Relaxed structures: amorphous Nb39Hf33Zr28 oxide

A learned potential made each cell by melting and quenching, and DFT then relaxed it at 0 K.

A cell of the glass, with its volume free (Hf10Nb12O68Zr9), relaxed in r2SCAN+rVV10:
99
Lattice="10.7123 0 0 0 10.7123 0 0 0 10.7123" pbc="T T T"
Nb 3.197 1.51 0.07
Zr 6.59 9.858 0.095
Nb 10.074 0.249 0.302
O 4.533 2.885 0.433
Hf 8.688 3.659 0.414
O 0.333 9.359 0.63
O 10.516 4.683 0.663
O 2.99 7.556 0.682
O 7.245 5.219 0.785
O 8.388 10.364 0.851
O 6.876 2.545 1.034
O 6.872 7.942 1.036
O 2.148 2.666 1.172
O 3.003 10.605 1.323
Nb 1.695 4.453 1.366
Hf 5.421 4.564 1.378
O 10.634 1.212 1.765
O 3.397 5.049 1.942
O 5.59 0.068 2.033
O 9.111 3.608 2.45
O 1.098 6.038 2.596
O 9.029 6.423 2.594
O 5.618 6.187 2.75
Hf 2.964 7.174 2.672
Nb 7.301 7.201 2.819
Hf 6.205 1.773 2.974
O 4.532 8.532 2.966
Nb 3.886 10.227 3.007
O 0.983 3.613 3.141
O 1.987 8.938 3.054
O 5.758 3.727 3.288
Nb 10.194 5.11 3.378
Hf 10.021 1.925 3.491
O 7.367 8.838 3.55
O 4.06 1.642 3.561
O 7.996 1.397 3.735
O 9.913 10.64 4.002
O 3.498 6.206 4.33
O 1.171 1.23 4.372
Zr 2.465 2.714 4.478
Hf 0.935 9.752 4.624
Hf 5.482 5.347 4.733
O 7.324 6.346 4.673
O 5.961 0.326 4.783
O 9.845 3.568 4.786
O 3.209 10.238 4.847
Zr 8.126 10.25 4.893
O 10.277 5.981 5.019
O 9.74 8.555 5.024
O 3.926 4.027 5.46
O 1.517 7.885 5.685
O 1.5 4.157 5.759
Nb 4.602 0.41 6.086
Nb 8.886 7.282 6.069
Zr 2.681 5.921 6.154
O 6.245 4.164 6.341
O 4.921 6.569 6.323
O 2.995 1.693 6.385
O 7.412 8.419 6.386
O 8.442 0.351 6.627
Nb 10.354 4.12 6.604
O 0.926 10.226 6.61
O 8.775 5.453 6.84
O 4.768 9.616 7.03
O 8.659 3.121 7.071
O 5.381 1.558 7.444
Zr 4.189 3.308 7.375
O 0.209 2.418 7.533
O 10.086 7.753 7.545
Nb 1.204 8.444 7.51
O 2.782 7.313 7.618
Zr 5.728 7.92 7.619
O 0.517 5.33 7.791
Nb 7.33 4.381 7.858
O 3.337 5.025 8.03
Hf 1.427 0.926 8.113
Zr 8.857 1.384 8.257
O 6.78 6.212 8.333
O 2.275 9.761 8.588
O 5.563 3.804 8.792
O 10.3 0.065 8.897
O 3.065 2.142 8.929
O 7.7 2.973 9.236
O 4.436 7.994 9.289
O 6.947 8.577 9.278
O 7.278 0.536 9.411
O 1.323 7.611 9.432
O 8.809 5.061 9.453
Nb 3.391 6.452 9.511
Zr 10.678 6.005 9.689
Hf 5.974 2.071 9.776
O 4.812 0.408 10.249
O 1.51 0.733 10.223
Hf 7.62 6.806 10.154
O 9.629 2.061 10.293
O 1.94 5.294 10.353
O 9.441 7.374 10.374
O 4.75 5.647 10.457
Zr 2.093 9.217 10.597

A cell of the glass, with its volume free (Hf10Nb12O68Zr9), relaxed in r2SCAN+rVV10:
99
Lattice="10.7815 0 0 0 10.7815 0 0 0 10.7815" pbc="T T T"
Nb 6.69 2.588 0.271
Nb 9.837 3.139 0.307
O 8.024 3.881 0.545
O 8.341 1.336 0.625
Nb 10.448 8.545 0.605
O 4.738 0.013 0.882
O 1.984 0.513 0.995
Hf 3.684 1.84 0.975
O 8.674 9.484 1.111
Nb 2.045 5.101 1.209
O 6.69 6.379 1.238
O 2.572 3.364 1.607
O 5.742 2.274 1.775
O 3.463 6.141 1.798
O 10.115 3.456 2.109
O 10.505 0.508 2.266
O 0.721 5.587 2.336
O 0.259 8.63 2.436
Nb 8.71 0.326 2.538
Zr 4.838 9.965 2.694
O 9.137 6.583 2.767
O 3.595 0.958 2.917
O 5.39 8.015 2.875
Zr 1.51 10.494 2.893
O 2.984 9.016 3.015
O 6.767 10.436 3.055
Zr 7.045 6.503 3.172
O 8.24 1.904 3.389
Nb 9.945 4.908 3.461
Zr 3.655 7.115 3.596
O 7.988 4.616 3.923
O 7.748 8.024 4.219
Zr 9.894 8.053 4.161
O 9.017 10.134 4.161
O 2.638 5.419 4.338
O 1.641 1.035 4.423
O 5.398 6.068 4.491
O 5.348 2.687 4.705
O 10.756 6.245 4.742
Hf 3.731 1.533 4.834
Hf 7.273 2.837 4.822
O 10.749 3.79 4.781
O 0.71 9.489 4.775
O 4.864 10.458 4.883
Zr 7.083 9.874 5.022
O 3.758 7.842 5.515
Nb 1.551 4.657 5.574
O 7.161 0.958 5.899
O 2.706 3.061 5.879
Nb 0.883 0.112 6.061
O 9.379 8.212 6.15
O 10.221 1.238 6.182
Nb 5.48 6.689 6.314
O 6.097 8.604 6.325
O 2.943 0.404 6.465
O 7.218 6.07 6.485
Hf 4.155 9.459 6.711
O 7.861 3.271 6.758
O 1.802 5.681 7.042
O 4.75 5.189 7.203
O 0.418 9.575 7.391
O 0.767 3.525 7.613
O 4.736 2.586 7.74
Hf 6.59 1.639 7.788
Nb 10.024 8.126 7.833
O 5.396 10.679 7.81
Zr 2.701 2.407 7.907
O 9.717 6.095 7.934
Hf 8.002 4.923 8.007
O 4.318 7.76 7.98
O 1.133 1.028 8.069
Hf 10.126 2.091 8.058
O 8.455 0.984 8.491
O 1.119 7.459 8.48
O 8.579 8.873 8.67
O 2.952 9.652 8.736
Zr 0.661 5.307 8.813
O 6.713 3.443 9.006
O 2.92 4.053 9.004
Nb 4.844 4.42 8.963
O 9.429 3.791 9.081
O 6.666 5.913 9.12
Nb 2.865 7.647 9.409
O 3.269 1.218 9.734
Hf 4.76 10.254 9.746
O 4.28 6.057 9.84
O 6.342 0.978 9.852
Hf 1.424 10.769 9.911
Hf 8.161 10.374 10.031
O 10.74 1.763 10.087
O 6.495 9.152 10.109
O 10.275 10.064 10.09
O 1.927 6.182 10.332
O 10.032 7.055 10.533
Zr 5.918 7.203 10.47
O 4.816 3.27 10.595
O 0.518 4.302 10.703
O 4.146 8.422 10.665
O 1.524 8.821 10.707

A cell of the glass, with its volume free (Hf11Nb12O68Zr8), relaxed in r2SCAN+rVV10:
99
Lattice="10.7354 0 0 0 10.7354 0 0 0 10.7354" pbc="T T T"
Hf 3.372 2.585 0.006
O 8.09 4.27 0.032
O 2.761 0.691 0.192
O 0.122 1.325 0.397
O 7.728 9.945 0.415
O 6.013 5.382 0.517
O 1.89 8.915 0.786
Hf 7.927 6.159 0.888
O 9.665 7.173 0.895
O 5.236 0.366 1.064
O 10.035 9.494 1.13
O 5.171 2.879 1.2
O 2.082 2.982 1.578
O 9.615 2.885 1.725
Nb 0.615 8.059 1.747
Hf 3.415 10.113 1.67
O 1.158 6.297 1.78
Hf 4.834 6.598 1.777
O 3.652 5.096 2.004
O 6.835 7.368 2.114
O 4.04 8.348 2.233
Nb 8.521 9.929 2.432
Zr 0.603 1.727 2.473
Nb 5.803 1.809 2.746
O 8.432 5.359 2.77
O 1.931 0.131 2.868
O 9.627 0.509 2.899
Zr 1.952 4.779 2.855
O 7.034 0.156 2.954
O 7.401 2.771 3.021
Nb 9.039 3.708 3.329
O 4.524 0.154 3.402
O 0.315 3.563 3.485
O 8.877 8.394 3.609
O 0.789 8.606 3.587
O 5.569 5.85 3.767
O 4.988 2.754 4.022
Zr 7.212 7.061 4.232
O 1.055 6.07 4.466
O 5.892 8.65 4.467
O 3.065 4.485 4.569
O 0.397 1.248 4.698
Hf 1.528 10.382 4.874
Hf 10.432 7.446 5.013
Nb 4.887 10.037 5.04
O 8.955 5.991 5.105
O 9.073 3.196 5.205
O 3.042 1.027 5.296
Hf 4.997 4.611 5.295
O 3.28 9.291 5.7
O 6.281 0.48 5.839
O 6.608 3.439 6.001
Zr 1.972 5.232 6.149
O 8.075 8.352 6.059
O 0.399 9.086 6.082
O 6.617 6.046 6.151
O 9.027 0.502 6.425
O 1.511 3.222 6.397
Zr 10.402 2.099 6.522
Hf 8.186 4.667 6.474
O 3.845 5.631 6.678
O 0.478 6.685 6.829
Nb 7.691 10.092 6.801
Nb 2.797 1.858 6.935
O 4.25 3.09 6.863
O 1.168 0.716 7.113
O 5.726 8.954 7.109
O 10.028 4.09 7.321
Zr 5.927 2.081 7.436
O 4.252 0.49 7.541
Hf 7.137 7.315 7.895
O 8.672 5.998 7.972
Zr 1.004 8.505 7.958
O 3.008 7.728 8.06
Nb 4.132 9.351 8.145
O 6.97 0.522 8.364
O 1.827 5.275 8.427
O 8.13 9.09 8.412
O 6.924 3.586 8.515
Nb 10.628 5.445 8.608
O 5.461 6.549 8.605
O 10.132 1.859 8.687
O 2.344 9.923 8.718
O 2.374 2.258 8.954
Nb 3.76 5.973 9.002
O 10.573 9.781 9.074
O 10.656 7.296 9.264
Zr 1.063 0.673 9.448
O 5.225 1.916 9.59
O 4.286 4.214 9.708
O 5.099 9.553 9.709
O 7.679 7.284 9.961
O 10.513 4.367 10.061
Hf 9.214 8.661 10.155
Nb 6.367 0.276 10.293
Nb 6.28 3.657 10.348
Hf 9.429 2.645 10.441
O 3.702 6.761 10.611
O 7.485 1.884 10.723

A cell of the glass, with its volume free (Hf10Nb12O68Zr9), relaxed in r2SCAN+rVV10:
99
Lattice="11.149 0 0 0 11.149 0 0 0 11.149" pbc="T T T"
Zr 0.455 10.937 0.002
O 7.805 1.093 0.051
Zr 4.546 10.18 0.097
Nb 1.916 2.511 0.533
Hf 7.893 10.282 0.511
O 2.567 10.306 0.679
O 0.418 1.691 1.098
O 9.799 10.659 1.089
O 2.157 4.401 1.241
O 2.227 6.989 1.345
Zr 7.128 2.409 1.512
O 0.524 9.248 1.48
O 5.991 10.947 1.497
O 7.099 7.037 1.579
O 4.354 8.602 1.576
O 3.068 1.824 1.831
O 8.08 4.177 1.82
O 4.587 5.628 1.921
Nb 2.35 8.818 1.932
O 5.505 2.805 2.436
O 7.926 9.467 2.493
Hf 9.96 9.19 2.617
Nb 8.118 5.782 2.748
O 9.603 7.113 2.728
Nb 2.929 5.416 2.776
Hf 5.376 7.257 2.79
O 7.822 1.124 3.045
O 1.011 5.698 3.293
Zr 6.362 10.464 3.458
Hf 3.988 2.229 3.575
O 2.65 9.507 3.581
O 3.131 4.024 3.923
O 6.714 6.035 3.913
O 3.562 6.965 3.878
O 0.233 8.359 3.937
O 9.398 5.071 4.099
O 4.974 0.577 4.177
O 5.359 8.821 4.184
Nb 10.89 6.456 4.307
O 9.835 10.345 4.38
Hf 8.773 0.994 4.813
O 2.38 1.231 4.862
O 10.327 2.165 5.144
Hf 3.442 8.613 5.278
O 7.81 2.778 5.403
O 7.115 10.921 5.446
O 5.01 2.804 5.459
O 9.686 7.521 5.566
Hf 9.55 3.832 5.831
O 1.437 7.139 5.778
Zr 10.905 9.271 5.831
O 11.119 5.131 5.9
O 1.766 9.561 6.074
O 3.928 10.449 6.181
Zr 5.281 0.828 6.285
Nb 2.162 0.392 6.406
Hf 6.379 3.778 6.497
O 7.975 5.14 6.606
O 0.156 11.125 6.658
O 3.937 7.54 6.946
O 7.179 8.432 6.876
O 8.875 0.543 6.978
Zr 8.561 7.006 7.149
Nb 1.19 6.018 7.247
O 3.579 1.427 7.462
O 1.158 1.881 7.539
O 2.246 4.482 7.513
Nb 7.795 10.1 7.494
O 9.577 9.065 7.613
O 6.457 2.234 7.683
O 9.772 3.116 7.737
Nb 10.457 1.384 7.863
O 6.102 10.928 7.868
O 10.638 6.619 7.984
O 5.427 4.663 8.116
Hf 2.539 2.81 8.672
O 1.964 6.878 8.843
Nb 4.026 7.462 8.811
O 5.861 7.338 9.116
O 8.431 6.962 9.198
O 7.942 10.513 9.388
Hf 6.688 1.188 9.454
O 10.487 0.866 9.585
O 3.788 9.059 9.631
Zr 10.35 7.899 9.712
O 0.351 9.483 9.834
Nb 5.3 4.461 9.941
O 1.359 3.867 10.068
O 5.039 0.604 10.198
O 2.012 1.309 10.185
O 3.869 3.254 10.175
O 3.868 5.935 10.157
O 6.458 3.026 10.523
Nb 7.169 7.332 10.615
O 6.589 5.559 10.842
Zr 1.798 5.747 10.792
O 0.013 6.535 10.826
O 6.325 9.022 10.95
O 8.853 8.405 11.146

A cell of the glass, with its volume free (Hf10Nb12O68Zr9), relaxed in r2SCAN+rVV10:
99
Lattice="10.7745 0 0 0 10.7745 0 0 0 10.7745" pbc="T T T"
O 0.957 9.939 0.216
Zr 3.103 10.17 0.192
O 7.03 1.926 0.5
O 9.248 3.884 0.542
Hf 0.686 7.983 0.996
O 4.745 2.268 1.145
O 10.077 6.258 1.134
Zr 8.214 8.054 1.065
O 2.765 8.417 1.189
Nb 2.696 2.945 1.252
O 7.271 9.892 1.341
Nb 5.855 0.466 1.436
O 0.921 2.084 1.446
Nb 10.677 0.355 1.707
O 2.432 4.653 1.922
O 7.269 6.021 1.926
O 4.105 10.694 1.912
O 9.873 9.253 2.046
Hf 8.874 4.976 2.186
O 9.185 0.87 2.631
O 4.296 6.373 2.626
O 1.351 10.615 2.766
O 1.067 7.657 2.951
O 3.032 2.606 3.133
O 7.798 8.093 3.132
Zr 3.198 8.068 3.184
O 8.824 3.315 3.33
O 6.292 0.334 3.367
Hf 6.12 6.73 3.474
Zr 8.139 10.04 3.489
Hf 3.431 4.776 3.764
O 9.893 5.51 3.803
O 5.17 8.469 3.849
Zr 2.279 0.928 4.178
O 3.171 9.799 4.307
O 5.48 4.919 4.37
O 0.332 1.934 4.565
O 1.21 4.45 4.646
O 2.692 6.501 4.587
Zr 0.576 6.682 4.666
Nb 9.873 3.639 4.796
O 9.698 10.087 4.895
Hf 5.071 10.208 5.046
O 4.069 1.241 5.141
O 6.901 6.755 5.331
O 7.151 9.658 5.459
O 8.86 1.919 5.683
O 3.442 3.865 5.691
O 9.639 7.428 5.817
O 1.405 0.108 5.93
Nb 10.331 0.658 5.914
O 8.663 4.392 5.943
Zr 6.648 4.871 6.217
O 6.318 2.843 6.342
O 1.294 8.102 6.274
O 0.308 5.613 6.477
Hf 7.83 8.053 6.526
Nb 1.827 4.404 6.633
O 4.181 9.391 6.737
O 5.66 0.499 6.928
Zr 4.371 2.366 6.89
O 0.819 2.899 6.994
Hf 7.523 1.393 7.257
Hf 2.286 9.691 7.382
Nb 10.733 7.3 7.546
O 9.403 0.419 7.615
O 3 1.073 7.698
O 5.34 5.106 7.728
O 7.63 6.231 7.71
O 2.248 5.895 7.932
O 6.187 8.292 7.984
O 9.251 8.529 7.967
O 2.967 3.546 8.178
Nb 5.443 9.946 8.437
O 0.946 0.353 8.585
O 7.764 2.709 8.703
O 0.95 8.573 8.657
O 7.161 10.693 8.741
Nb 1.69 2.116 8.895
O 5.175 2.191 8.876
O 10.265 5.958 8.859
Nb 6.309 6.313 9.072
O 3.483 9.533 9.088
Zr 10.169 9.9 9.266
O 10.602 2.827 9.371
Nb 3.016 5.498 9.614
O 4.406 6.69 9.671
Hf 8.863 2.256 10.229
O 6.648 4.762 10.153
Nb 5.698 3.103 10.33
O 1.74 3.868 10.288
O 2.655 1.455 10.437
Hf -0.001 4.907 10.368
O 7.003 7.484 10.374
O 9.75 8.348 10.531
O 5.224 10.466 10.465
O 4.096 4.159 10.641
O 1.594 6.371 10.592
O 9.584 0.488 10.698

A cell of the glass, with its volume free (Hf10Nb12O66Zr8), relaxed in r2SCAN+rVV10:
96
Lattice="10.7697 0 0 0 10.7697 0 0 0 10.7697" pbc="T T T"
O 4.773 10.143 0.182
O 9.555 4.615 0.294
O 3.404 4.726 0.304
O 6.606 5.169 0.258
O 5.508 7.664 0.318
O 8.678 1.606 0.489
O 3.52 2.119 0.623
Nb 4.946 5.841 0.589
O 0.583 1.92 0.827
Nb 10.633 6.173 0.839
Zr 8.832 10.307 0.978
Zr 2.112 3.382 1.306
O 0.019 9.867 1.466
O 2.351 0.031 1.587
O 6.854 0.171 1.653
Zr 5.827 9.217 1.669
O 7.903 8.565 1.851
O 0.905 5.015 2.033
Zr 1.782 8.812 2.04
O 6.129 3.082 2.059
O 0.138 7.455 2.242
O 4.813 5.953 2.404
O 3.883 8.705 2.357
Hf 0.504 0.714 2.709
O 9.271 0.576 2.828
Hf 7.468 1.774 2.778
O 1.304 2.591 3.009
O 3.43 3.667 2.957
O 9.44 5.869 3.304
O 2.36 7.003 3.298
O 8.984 3.166 3.362
Hf 7.885 7.297 3.377
Hf 5.333 4.161 3.488
O 5.972 8.072 3.552
O 7.098 5.396 3.688
O 1.421 9.802 3.715
Nb 0.595 6.068 3.894
Nb 4.123 7.464 3.996
O 6.74 0.328 4.225
O 3.6 1.102 4.285
O 6.675 2.814 4.49
Nb 2.397 2.899 4.58
Nb 8.54 4.385 4.629
O 1.614 4.65 4.683
O 1.021 1.236 4.818
O 4.674 5.886 4.944
O 8.442 8.245 4.944
O 0.644 7.463 5.15
O 3.604 8.75 5.231
O 4.265 3.394 5.302
Hf 5.393 1.414 5.411
Hf 2.506 10.476 5.361
O 10.052 5.319 5.542
Hf 7.895 10.062 5.601
O 9.496 0.267 5.877
O 7.198 4.664 6.12
O 9.097 2.929 6.211
Hf 10.728 1.634 6.554
O 1.892 2.645 6.596
O 6.418 0.208 6.707
O 3.843 0.669 6.669
Zr 5.216 4.84 6.737
Zr 10.703 6.785 6.91
O 1.235 10.538 6.979
O 5.669 2.69 7.135
O 5.02 6.726 7.39
O 8.006 9.269 7.539
Nb 7.656 3.184 7.582
O 1.461 5.923 7.811
Hf 3.545 2.132 7.948
O 9.102 6.594 8.087
O 10.694 8.568 8.075
O 3.668 4.238 8.183
O 4.994 9.38 8.349
O 7.737 1.587 8.527
O 6.641 4.605 8.477
O 10.597 1.367 8.595
O 9.055 3.861 8.746
Hf 6.36 0.114 8.784
Nb 5.278 7.706 8.922
Nb 0.776 10.297 8.855
Nb 8.819 8.49 8.973
O 2.274 1.043 9.099
O 7.094 7.303 9.132
O 4.828 1.279 9.265
Nb 2.378 5.232 9.29
Zr 8.137 5.487 9.68
O 3.829 6.618 9.704
O 1.294 3.86 9.943
O 9.882 9.967 9.859
O 1.96 9.558 10.064
O 7.477 9.699 10.082
Zr 10.007 2.608 10.269
O 1.253 6.55 10.497
O 9.226 7.165 10.608
Nb 3.287 0.437 10.732
